Relaxed crystal structures

BaSr3O4 (Pm-3m), relaxed in PBE0:
{"group": "Pm-3m", "cell": {"a": 5.261}, "sites": [["Ba", "1a", 0, 0, 0], ["Sr", "3c", 0, 0.5, 0.5], ["O", "1b", 0.5, 0.5, 0.5], ["O", "3d", 0.5, 0, 0]]}

BaSr4O5 (C2/m), relaxed in PBE0:
{"group": "C2/m", "cell": {"a": 12.277, "b": 3.693, "c": 9.08, "beta": 119.54}, "sites": [["Ba", "2a", 0, 0, 0], ["Sr", "4i", 0.1977, 0, 0.7964], ["Sr", "4i", 0.3987, 0, 0.5948], ["O", "2c", 0, 0, 0.5], ["O", "4i", 0.2038, 0, 0.3086], ["O", "4i", 0.3947, 0, 0.1078]]}

Na3Sr2TaO6 (C2/m), relaxed in PBE0:
{"group": "C2/m", "cell": {"a": 5.97, "b": 10.509, "c": 5.819, "beta": 109.4}, "sites": [["Na", "2a", 0, 0, 0], ["Na", "4g", 0, 0.3557, 0], ["Sr", "4h", 0, 0.1684, 0.5], ["Ta", "2d", 0, 0.5, 0.5], ["O", "4i", 0.2851, 0, 0.7029], ["O", "8j", 0.2047, 0.3633, 0.7128]]}

Na3Sr2TaO6 (Fddd), relaxed in PBE0:
{"group": "Fddd", "origin": 2, "cell": {"a": 6.754, "b": 9.794, "c": 20.673}, "sites": [["Ta", "8a", 0.125, 0.125, 0.125], ["Na", "8b", 0.125, 0.125, 0.625], ["Sr", "16g", 0.125, 0.125, 0.2934], ["Na", "16g", 0.125, 0.125, 0.4542], ["O", "16f", 0.125, 0.33, 0.125], ["O", "32h", 0.3367, 0.1271, 0.1943]]}

SrZn2O3 (Immm), relaxed in PBE0:
{"group": "Immm", "cell": {"a": 3.323, "b": 4.273, "c": 10.437}, "sites": [["Sr", "2a", 0, 0, 0], ["Zn", "4i", 0, 0, 0.3117], ["O", "2c", 0.5, 0.5, 0], ["O", "4j", 0.5, 0, 0.1985]]}

SrZn2O3 (Cmc21), relaxed in PBE0:
{"group": "Cmc2_1", "cell": {"a": 10.537, "b": 6.026, "c": 5.39}, "sites": [["Sr", "4a", 0, 0.3021, 0.98], ["Zn", "8b", 0.1751, 0.8312, -0.0036], ["O", "8b", 0.1963, 0.8682, 0.3584], ["O", "4a", 0, 0.2917, 0.45]]}

BaSr2O3 (P-3m1), relaxed in PBE0:
{"group": "P-3m1", "cell": {"a": 3.728, "c": 9.179}, "sites": [["Ba", "1a", 0, 0, 0], ["Sr", "2d", "1/3", "2/3", 0.34], ["O", "1b", 0, 0, 0.5], ["O", "2d", "1/3", "2/3", 0.8198]]}

Na3Sr2SbO6 (C2/m), relaxed in PBE0:
{"group": "C2/m", "cell": {"a": 5.982, "b": 10.559, "c": 5.851, "beta": 109.23}, "sites": [["Na", "2a", 0, 0, 0], ["Na", "4g", 0, 0.3589, 0], ["Sr", "4h", 0, 0.1686, 0.5], ["Sb", "2d", 0, 0.5, 0.5], ["O", "4i", 0.2847, 0, 0.7027], ["O", "8j", 0.2042, 0.3639, 0.7142]]}

Na3Sr2SbO6 (Fddd), relaxed in PBE0:
{"group": "Fddd", "origin": 2, "cell": {"a": 6.792, "b": 9.804, "c": 20.75}, "sites": [["Sb", "8a", 0.125, 0.125, 0.125], ["Na", "8b", 0.125, 0.125, 0.625], ["Sr", "16g", 0.125, 0.125, 0.2933], ["Na", "16g", 0.125, 0.125, 0.4529], ["O", "16f", 0.125, 0.3303, 0.125], ["O", "32h", 0.3374, 0.1284, 0.1941]]}
